Relaxed structures from a DFT study of the step OMe* + H* → MeOH (earlier: MeOH dissociates at a bond to H) on bare Ru(0001)

They can include metastable forms, forms that only their symmetry keeps from distorting, and reference structures, such as a clean host or a free molecule. Many lattices were held, and may come from another functional. Learned potentials proposed many of the starting structures, and made any amorphous part.

A slab (1 C, 4 H, 1 O and 64 Ru atoms), relaxed in r2SCAN+rVV10 with the first 32 atoms held:
70
Lattice="10.788 0 0 -5.394 9.3427 0 0 0 20" pbc="T T F"
Ru 0 1.557 4.75
Ru 2.697 1.557 4.75
Ru 5.394 1.557 4.75
Ru 8.091 1.557 4.75
Ru -1.348 3.893 4.75
Ru 1.349 3.893 4.75
Ru 4.046 3.893 4.75
Ru 6.743 3.893 4.75
Ru -2.697 6.229 4.75
Ru 0 6.229 4.75
Ru 2.697 6.229 4.75
Ru 5.394 6.229 4.75
Ru -4.045 8.564 4.75
Ru -1.348 8.564 4.75
Ru 1.349 8.564 4.75
Ru 4.046 8.564 4.75
Ru 1.349 0.779 6.876
Ru 4.045 0.779 6.876
Ru 6.743 0.779 6.876
Ru 9.44 0.779 6.876
Ru 0 3.114 6.876
Ru 2.697 3.114 6.876
Ru 5.394 3.114 6.876
Ru 8.091 3.114 6.876
Ru -1.348 5.45 6.876
Ru 1.349 5.45 6.876
Ru 4.046 5.45 6.876
Ru 6.743 5.45 6.876
Ru -2.697 7.786 6.876
Ru 0 7.786 6.876
Ru 2.697 7.786 6.876
Ru 5.394 7.786 6.876
Ru -0.002 1.556 9.008
Ru 2.712 1.556 9.012
Ru 5.405 1.552 8.999
Ru 8.098 1.55 8.998
Ru -1.34 3.878 9.006
Ru 1.355 3.883 8.957
Ru 4.051 3.88 9.007
Ru 6.751 3.889 9.001
Ru -2.693 6.227 8.996
Ru 0.018 6.23 9.013
Ru 2.696 6.231 9.011
Ru 5.406 6.225 8.996
Ru -4.036 8.554 9.003
Ru -1.344 8.56 8.995
Ru 1.356 8.562 9.003
Ru 4.056 8.561 8.998
Ru 1.353 0.732 11.039
Ru 4.057 0.776 11.046
Ru 9.438 0.778 11.049
Ru 5.399 3.11 11.046
Ru 8.094 3.11 11.046
Ru 6.746 5.442 11.047
Ru -1.39 5.463 11.039
Ru 4.1 5.465 11.039
Ru -2.685 7.78 11.048
Ru 5.393 7.779 11.046
Ru 6.746 0.789 11.054
Ru -0.005 3.105 11.079
Ru 2.708 3.106 11.077
Ru 1.355 5.438 11.103
Ru -0.012 7.798 11.069
Ru 2.719 7.799 11.068
H 1.349 6.978 12.141
O 1.356 3.851 12.558
C 1.358 3.867 13.989
H 0.461 4.389 14.334
H 2.254 4.389 14.333
H 1.358 2.837 14.353

A slab (1 C, 4 H, 1 O and 64 Ru atoms), relaxed in rev-vdW-DF2 with the first 32 atoms held:
70
Lattice="10.788 0 0 -5.394 9.3427 0 0 0 20" pbc="T T F"
Ru 0 1.557 4.75
Ru 2.697 1.557 4.75
Ru 5.394 1.557 4.75
Ru 8.091 1.557 4.75
Ru -1.348 3.893 4.75
Ru 1.349 3.893 4.75
Ru 4.046 3.893 4.75
Ru 6.743 3.893 4.75
Ru -2.697 6.229 4.75
Ru 0 6.229 4.75
Ru 2.697 6.229 4.75
Ru 5.394 6.229 4.75
Ru -4.045 8.564 4.75
Ru -1.348 8.564 4.75
Ru 1.349 8.564 4.75
Ru 4.046 8.564 4.75
Ru 1.349 0.779 6.876
Ru 4.045 0.779 6.876
Ru 6.743 0.779 6.876
Ru 9.44 0.779 6.876
Ru 0 3.114 6.876
Ru 2.697 3.114 6.876
Ru 5.394 3.114 6.876
Ru 8.091 3.114 6.876
Ru -1.348 5.45 6.876
Ru 1.349 5.45 6.876
Ru 4.046 5.45 6.876
Ru 6.743 5.45 6.876
Ru -2.697 7.786 6.876
Ru 0 7.786 6.876
Ru 2.697 7.786 6.876
Ru 5.394 7.786 6.876
Ru -0.003 1.557 9.014
Ru 2.709 1.556 9.018
Ru 5.403 1.552 9.004
Ru 8.095 1.551 9.003
Ru -1.342 3.881 9.011
Ru 1.354 3.885 8.965
Ru 4.049 3.883 9.012
Ru 6.749 3.89 9.007
Ru -2.693 6.226 9.001
Ru 0.013 6.229 9.018
Ru 2.696 6.23 9.017
Ru 5.402 6.225 9.001
Ru -4.038 8.557 9.007
Ru -1.346 8.561 9
Ru 1.354 8.563 9.008
Ru 4.054 8.563 9.004
Ru 1.351 0.734 11.056
Ru 4.056 0.776 11.062
Ru 6.743 0.79 11.071
Ru 9.436 0.778 11.065
Ru -0.005 3.108 11.093
Ru 2.707 3.107 11.092
Ru 5.397 3.111 11.061
Ru 8.092 3.11 11.062
Ru 1.353 5.436 11.114
Ru 6.744 5.443 11.063
Ru -1.39 5.463 11.056
Ru 4.096 5.465 11.056
Ru -2.687 7.781 11.064
Ru -0.013 7.799 11.083
Ru 2.717 7.8 11.082
Ru 5.392 7.78 11.062
H 1.347 6.986 12.171
O 1.356 3.849 12.581
C 1.361 3.86 14.019
H 1.361 2.82 14.382
H 0.458 4.385 14.37
H 2.266 4.384 14.365

A slab (1 C, 4 H, 1 O and 64 Ru atoms), relaxed in PBEsol with the first 32 atoms held:
70
Lattice="10.788 0 0 -5.394 9.3427 0 0 0 20" pbc="T T F"
Ru 0 1.557 4.75
Ru 2.697 1.557 4.75
Ru 5.394 1.557 4.75
Ru 8.091 1.557 4.75
Ru -1.348 3.893 4.75
Ru 1.349 3.893 4.75
Ru 4.046 3.893 4.75
Ru 6.743 3.893 4.75
Ru -2.697 6.229 4.75
Ru 0 6.229 4.75
Ru 2.697 6.229 4.75
Ru 5.394 6.229 4.75
Ru -4.045 8.564 4.75
Ru -1.348 8.564 4.75
Ru 1.349 8.564 4.75
Ru 4.046 8.564 4.75
Ru 1.349 0.779 6.876
Ru 4.045 0.779 6.876
Ru 6.743 0.779 6.876
Ru 9.44 0.779 6.876
Ru 0 3.114 6.876
Ru 2.697 3.114 6.876
Ru 5.394 3.114 6.876
Ru 8.091 3.114 6.876
Ru -1.348 5.45 6.876
Ru 1.349 5.45 6.876
Ru 4.046 5.45 6.876
Ru 6.743 5.45 6.876
Ru -2.697 7.786 6.876
Ru 0 7.786 6.876
Ru 2.697 7.786 6.876
Ru 5.394 7.786 6.876
Ru 1.354 3.884 8.941
Ru -0.002 1.555 8.99
Ru 2.711 1.556 8.992
Ru 5.404 1.552 8.98
Ru 8.096 1.551 8.979
Ru -1.341 3.879 8.988
Ru 4.051 3.882 8.988
Ru 6.75 3.89 8.983
Ru -2.692 6.227 8.976
Ru 0.016 6.229 8.994
Ru 2.698 6.23 8.993
Ru 5.404 6.225 8.976
Ru -4.037 8.555 8.983
Ru -1.345 8.561 8.975
Ru 1.356 8.563 8.984
Ru 4.055 8.562 8.979
Ru 1.352 0.732 11.005
Ru 4.058 0.775 11.011
Ru 6.743 0.789 11.019
Ru 9.436 0.776 11.014
Ru 0.002 3.109 11.041
Ru 2.699 3.111 11.038
Ru 5.4 3.11 11.01
Ru 8.09 3.11 11.011
Ru 6.744 5.444 11.011
Ru -1.392 5.463 11.005
Ru 4.1 5.466 11.006
Ru -2.687 7.78 11.012
Ru -0.011 7.8 11.032
Ru 2.715 7.8 11.032
Ru 5.392 7.781 11.01
Ru 1.354 5.432 11.064
H 1.345 6.989 12.092
O 1.358 3.849 12.512
C 1.368 3.852 13.941
H 1.37 2.81 14.301
H 0.466 4.376 14.302
H 2.275 4.374 14.29
